Relaxed structures from a DFT study of CHCCHCC adsorbed on Ru(0001)

They can include metastable forms and reference structures, such as a clean host or a free molecule. Learned potentials proposed many of the starting structures, and made any amorphous part.

A slab (C5H2Ru64), relaxed in rev-vdW-DF2 with the first 32 atoms held:
71
Lattice="10.8425 0 0 -5.4212 9.3898 0 0 0 22.5" pbc="T T F"
Ru 0 1.565 6
Ru 2.711 1.565 6
Ru 5.421 1.565 6
Ru 8.132 1.565 6
Ru -1.355 3.912 6
Ru 1.355 3.912 6
Ru 4.066 3.912 6
Ru 6.777 3.912 6
Ru -2.711 6.26 6
Ru 0 6.26 6
Ru 2.711 6.26 6
Ru 5.421 6.26 6
Ru -4.066 8.607 6
Ru -1.355 8.607 6
Ru 1.355 8.607 6
Ru 4.066 8.607 6
Ru 1.355 0.783 8.138
Ru 4.066 0.783 8.138
Ru 6.777 0.783 8.138
Ru 9.487 0.783 8.138
Ru 0 3.13 8.138
Ru 2.711 3.13 8.138
Ru 5.421 3.13 8.138
Ru 8.132 3.13 8.138
Ru -1.355 5.477 8.138
Ru 1.355 5.477 8.138
Ru 4.066 5.477 8.138
Ru 6.777 5.477 8.138
Ru -2.711 7.825 8.138
Ru 0 7.825 8.138
Ru 2.711 7.825 8.138
Ru 5.421 7.825 8.138
Ru 2.72 1.554 10.236
Ru 4.096 3.932 10.226
Ru 0.002 1.545 10.266
Ru 5.407 1.556 10.282
Ru 8.137 1.562 10.273
Ru -1.351 3.905 10.275
Ru 1.371 3.912 10.264
Ru 6.793 3.909 10.272
Ru -2.711 6.247 10.267
Ru -0.001 6.244 10.267
Ru 2.727 6.257 10.251
Ru 5.425 6.257 10.269
Ru -4.055 8.607 10.275
Ru -1.355 8.614 10.298
Ru 1.348 8.595 10.28
Ru 4.063 8.606 10.273
Ru 6.747 0.783 12.329
Ru 9.466 0.764 12.332
Ru 8.112 3.109 12.333
Ru 2.747 3.185 12.319
Ru 5.45 3.151 12.321
Ru 4.058 5.46 12.319
Ru 6.77 5.47 12.327
Ru -2.732 7.785 12.326
Ru 2.717 7.825 12.325
Ru 5.419 7.825 12.327
Ru 1.268 0.701 12.381
Ru -0.013 3.093 12.421
Ru -1.383 5.471 12.398
Ru 1.365 5.531 12.428
Ru -0.008 7.846 12.357
Ru 4.083 0.769 12.458
C 2.638 1.525 13.683
C 1.76 2.538 13.989
C 0.476 4.564 14.013
C -0.139 5.805 14.031
C 0.702 3.281 14.588
H -0.171 6.496 14.881
H 0.116 2.906 15.433

A slab (C5H2Ru64), relaxed in rev-vdW-DF2 with the first 32 atoms held:
71
Lattice="10.8425 0 0 -5.4212 9.3898 0 0 0 22.5" pbc="T T F"
Ru 0 1.565 6
Ru 2.711 1.565 6
Ru 5.421 1.565 6
Ru 8.132 1.565 6
Ru -1.355 3.912 6
Ru 1.355 3.912 6
Ru 4.066 3.912 6
Ru 6.777 3.912 6
Ru -2.711 6.26 6
Ru 0 6.26 6
Ru 2.711 6.26 6
Ru 5.421 6.26 6
Ru -4.066 8.607 6
Ru -1.355 8.607 6
Ru 1.355 8.607 6
Ru 4.066 8.607 6
Ru 1.355 0.783 8.138
Ru 4.066 0.783 8.138
Ru 6.777 0.783 8.138
Ru 9.487 0.783 8.138
Ru 0 3.13 8.138
Ru 2.711 3.13 8.138
Ru 5.421 3.13 8.138
Ru 8.132 3.13 8.138
Ru -1.355 5.477 8.138
Ru 1.355 5.477 8.138
Ru 4.066 5.477 8.138
Ru 6.777 5.477 8.138
Ru -2.711 7.825 8.138
Ru 0 7.825 8.138
Ru 2.711 7.825 8.138
Ru 5.421 7.825 8.138
Ru 1.363 8.591 10.248
Ru 8.133 1.539 10.254
Ru 0.006 1.561 10.267
Ru 2.719 1.566 10.267
Ru 5.443 1.559 10.28
Ru -1.336 3.938 10.254
Ru 1.363 3.908 10.271
Ru 4.068 3.92 10.255
Ru 6.782 3.93 10.271
Ru 2.72 6.25 10.28
Ru -2.7 6.255 10.26
Ru 0.003 6.263 10.262
Ru 5.426 6.256 10.264
Ru -4.063 8.606 10.26
Ru -1.341 8.605 10.271
Ru 4.064 8.599 10.268
Ru 1.352 0.78 12.326
Ru 4.04 0.775 12.329
Ru 9.51 0.769 12.32
Ru 8.191 3.035 12.337
Ru 0 3.12 12.327
Ru 2.711 3.132 12.325
Ru 1.333 5.462 12.33
Ru 4.055 5.484 12.328
Ru 0.032 7.828 12.326
Ru 2.713 7.819 12.324
Ru 5.394 7.825 12.326
Ru 6.765 0.776 12.43
Ru 5.419 3.078 12.381
Ru -2.71 7.951 12.393
Ru -1.309 5.431 12.461
Ru 6.712 5.486 12.465
C -2.592 6.584 13.729
C 6.96 3.135 13.959
C 6.237 1.951 14.083
C -2.729 5.283 14.091
C 7.024 4.47 14.521
H 5.693 1.611 14.973
H 6.353 4.808 15.323

A slab (C5H2Ru64), relaxed in rev-vdW-DF2 with the first 32 atoms held:
71
Lattice="10.8425 0 0 -5.4212 9.3898 0 0 0 22.5" pbc="T T F"
Ru 0 1.565 6
Ru 2.711 1.565 6
Ru 5.421 1.565 6
Ru 8.132 1.565 6
Ru -1.355 3.912 6
Ru 1.355 3.912 6
Ru 4.066 3.912 6
Ru 6.777 3.912 6
Ru -2.711 6.26 6
Ru 0 6.26 6
Ru 2.711 6.26 6
Ru 5.421 6.26 6
Ru -4.066 8.607 6
Ru -1.355 8.607 6
Ru 1.355 8.607 6
Ru 4.066 8.607 6
Ru 1.355 0.783 8.138
Ru 4.066 0.783 8.138
Ru 6.777 0.783 8.138
Ru 9.487 0.783 8.138
Ru 0 3.13 8.138
Ru 2.711 3.13 8.138
Ru 5.421 3.13 8.138
Ru 8.132 3.13 8.138
Ru -1.355 5.477 8.138
Ru 1.355 5.477 8.138
Ru 4.066 5.477 8.138
Ru 6.777 5.477 8.138
Ru -2.711 7.825 8.138
Ru 0 7.825 8.138
Ru 2.711 7.825 8.138
Ru 5.421 7.825 8.138
Ru 1.369 3.914 10.237
Ru 6.779 3.883 10.245
Ru -2.701 6.26 10.248
Ru -1.341 8.606 10.241
Ru 0 1.567 10.285
Ru 2.72 1.56 10.266
Ru 5.428 1.564 10.269
Ru 8.139 1.554 10.257
Ru -1.348 3.905 10.271
Ru 4.077 3.907 10.276
Ru 0.004 6.253 10.266
Ru 2.719 6.262 10.278
Ru 5.407 6.268 10.262
Ru -4.058 8.599 10.286
Ru 1.361 8.602 10.283
Ru 4.065 8.603 10.265
Ru 9.488 0.749 12.33
Ru 1.382 0.816 12.332
Ru 4.059 0.76 12.321
Ru 6.766 0.785 12.334
Ru 2.696 3.127 12.321
Ru 5.429 3.127 12.324
Ru 4.026 5.447 12.34
Ru 6.729 5.425 12.32
Ru 1.367 5.48 12.321
Ru 0.018 7.834 12.32
Ru 2.702 7.806 12.332
Ru 0.012 3.074 12.399
Ru 8.117 3.11 12.442
Ru -1.344 5.519 12.425
Ru 5.435 7.83 12.442
Ru -2.71 7.859 12.383
C 6.718 7.098 13.806
C -1.841 4.157 14.021
C -3.151 6.191 14.029
C -1.193 2.937 14.072
C -2.07 5.441 14.587
H -1.159 2.264 14.935
H -1.469 5.828 15.417

A slab (C5H2Ru64), relaxed in rev-vdW-DF2 with the first 32 atoms held:
71
Lattice="10.8425 0 0 -5.4212 9.3898 0 0 0 22.5" pbc="T T F"
Ru 0 1.565 6
Ru 2.711 1.565 6
Ru 5.421 1.565 6
Ru 8.132 1.565 6
Ru -1.355 3.912 6
Ru 1.355 3.912 6
Ru 4.066 3.912 6
Ru 6.777 3.912 6
Ru -2.711 6.26 6
Ru 0 6.26 6
Ru 2.711 6.26 6
Ru 5.421 6.26 6
Ru -4.066 8.607 6
Ru -1.355 8.607 6
Ru 1.355 8.607 6
Ru 4.066 8.607 6
Ru 1.355 0.783 8.138
Ru 4.066 0.783 8.138
Ru 6.777 0.783 8.138
Ru 9.487 0.783 8.138
Ru 0 3.13 8.138
Ru 2.711 3.13 8.138
Ru 5.421 3.13 8.138
Ru 8.132 3.13 8.138
Ru -1.355 5.477 8.138
Ru 1.355 5.477 8.138
Ru 4.066 5.477 8.138
Ru 6.777 5.477 8.138
Ru -2.711 7.825 8.138
Ru 0 7.825 8.138
Ru 2.711 7.825 8.138
Ru 5.421 7.825 8.138
Ru 6.784 3.893 10.242
Ru 0.012 1.555 10.278
Ru 2.713 1.557 10.277
Ru 5.428 1.566 10.274
Ru 8.136 1.564 10.278
Ru -1.357 3.906 10.278
Ru 1.363 3.906 10.271
Ru 4.081 3.903 10.278
Ru -2.7 6.269 10.259
Ru 0.012 6.259 10.265
Ru 2.712 6.261 10.267
Ru 5.423 6.269 10.259
Ru -4.059 8.609 10.254
Ru -1.342 8.604 10.26
Ru 1.364 8.593 10.273
Ru 4.064 8.599 10.257
Ru 6.779 0.732 12.329
Ru 4.096 0.794 12.332
Ru 9.469 0.788 12.329
Ru -0.009 3.122 12.33
Ru 2.724 3.121 12.331
Ru -1.3 5.495 12.323
Ru 1.355 5.463 12.327
Ru 4.02 5.491 12.324
Ru 6.78 5.499 12.336
Ru -0.005 7.816 12.324
Ru 2.723 7.819 12.329
Ru 1.356 0.807 12.398
Ru 5.378 3.099 12.409
Ru 8.18 3.101 12.406
Ru -2.665 7.839 12.408
Ru 5.382 7.834 12.411
C 6.782 3.801 13.73
C -4.053 8.587 13.899
C -4.083 7.184 13.977
C 6.772 4.948 14.421
H -4.049 9.214 14.806
C 6.763 6.174 15.011
H 6.767 6.377 16.088
